Relaxed structures: In0.5Al0.5As/In0.4375Ga0.5625Sb on InAs(110)

Each layer is strained to the substrate's lattice, and an alloy is one quasirandom cell.

A superlattice of the two layers (Al16As32Ga18In30Sb32), relaxed in r2SCAN:
128
Lattice="8.6069 0 0 0 12.172 0 0 0 34.4772" pbc="T T T"
As 6.456 4.426 0.928
As 2.151 4.493 0.934
In 4.336 6.002 0.992
In 8.574 6.002 0.976
As 6.347 10.559 1.035
As 2.254 10.707 1.022
In 8.572 12.069 1.015
Al 4.329 12.052 1.058
In 2.192 2.9 3.038
As 8.502 7.689 3.009
As 4.314 1.277 3.093
In 6.425 2.897 3.087
As 4.419 7.577 3.134
In 2.186 9.083 3.1
Al 6.428 9.091 3.062
As 0.002 1.392 3.183
As 2.265 4.655 5.031
Al 4.336 6.077 5.109
In 8.575 6.069 5.095
As 6.456 10.608 5.07
Al 4.335 12.039 5.128
Al 8.576 12.058 5.127
As 6.341 4.545 5.179
As 2.151 10.722 5.2
As 8.496 1.487 7.013
In 2.186 2.919 7.039
As 4.306 7.684 7.014
As 4.419 1.38 7.104
Al 6.424 2.928 7.071
As 0.005 7.799 7.102
Al 2.184 9.119 7.085
Al 6.43 9.102 7.068
As 6.456 4.412 9.046
As 2.266 10.617 9.041
As 2.148 4.528 9.123
In 4.338 6.048 9.13
In 8.57 6.057 9.104
As 6.341 10.507 9.122
Al 4.338 12.035 9.091
In 8.575 12.031 9.115
As 4.307 1.246 11.15
In 2.192 2.894 11.189
In 6.426 2.884 11.213
As 8.495 7.697 11.174
In 2.187 9.095 11.207
Al 6.426 9.1 11.184
As 0.008 1.353 11.298
As 4.423 7.584 11.309
As 2.263 4.664 13.16
In 8.58 6.045 13.232
As 6.449 10.603 13.187
Al 4.331 12.027 13.204
As 6.35 4.551 13.296
Al 4.336 6.056 13.27
As 2.161 10.702 13.331
Al 8.58 12.041 13.27
As 4.41 1.48 15.071
As 8.5 1.541 15.106
Al 6.431 9.021 15.119
In 2.18 2.944 15.152
Al 6.421 2.936 15.159
As 4.315 7.603 15.234
As 0.001 7.772 15.229
Al 2.185 9.037 15.174
In 4.344 0.101 17.319
In 8.561 0.105 17.317
Ga 4.346 6.165 17.301
In 8.562 6.202 17.348
Sb 6.451 10.5 17.311
Sb 2.152 10.593 17.31
Sb 6.374 4.468 17.376
Sb 2.231 4.618 17.384
Sb 4.392 1.549 19.73
Sb 8.504 1.564 19.721
Ga 6.435 3.163 19.704
Sb 4.309 7.446 19.66
In 2.179 9.208 19.714
In 2.155 3.175 19.771
Sb 8.606 7.529 19.809
In 6.43 9.205 19.777
Sb 2.161 10.883 21.936
Ga 8.565 0.148 21.96
Ga 4.335 0.159 21.965
Sb 6.446 4.57 21.957
Ga 4.339 6.118 21.954
Ga 8.561 6.106 22.002
Sb 2.151 4.693 22.103
Sb 6.434 10.778 22.087
Sb 4.3 1.639 24.14
Sb 8.605 1.67 24.125
Sb 8.509 7.65 24.119
Ga 2.166 3.145 24.215
Ga 6.436 3.137 24.192
Sb 4.4 7.554 24.186
In 2.179 9.209 24.161
Ga 6.426 9.192 24.198
Sb 2.232 4.572 26.422
Ga 4.351 6.094 26.427
Sb 6.454 10.544 26.445
In 4.341 0.132 26.504
In 8.562 0.137 26.462
Sb 6.387 4.464 26.505
In 8.575 6.155 26.474
Sb 2.145 10.66 26.52
Sb 4.309 7.426 28.739
Ga 6.434 3.156 28.835
Sb 4.396 1.558 28.918
Sb 8.504 1.587 28.85
In 2.16 3.18 28.858
Sb 0.003 7.513 28.912
In 2.185 9.184 28.864
In 6.429 9.19 28.897
Ga 4.339 6.111 31.027
Ga 8.563 0.158 31.062
Sb 6.448 4.559 31.093
Ga 8.568 6.113 31.121
Sb 2.159 10.899 31.057
Ga 4.34 0.17 31.15
Sb 2.156 4.667 31.23
Sb 6.442 10.778 31.217
Sb 4.396 7.633 33.18
Sb 8.507 7.684 33.227
Sb 0.002 1.618 33.259
Ga 6.436 3.103 33.331
In 2.171 9.272 33.314
Sb 4.307 1.547 33.402
Ga 2.175 3.123 33.38
Ga 6.425 9.266 33.4
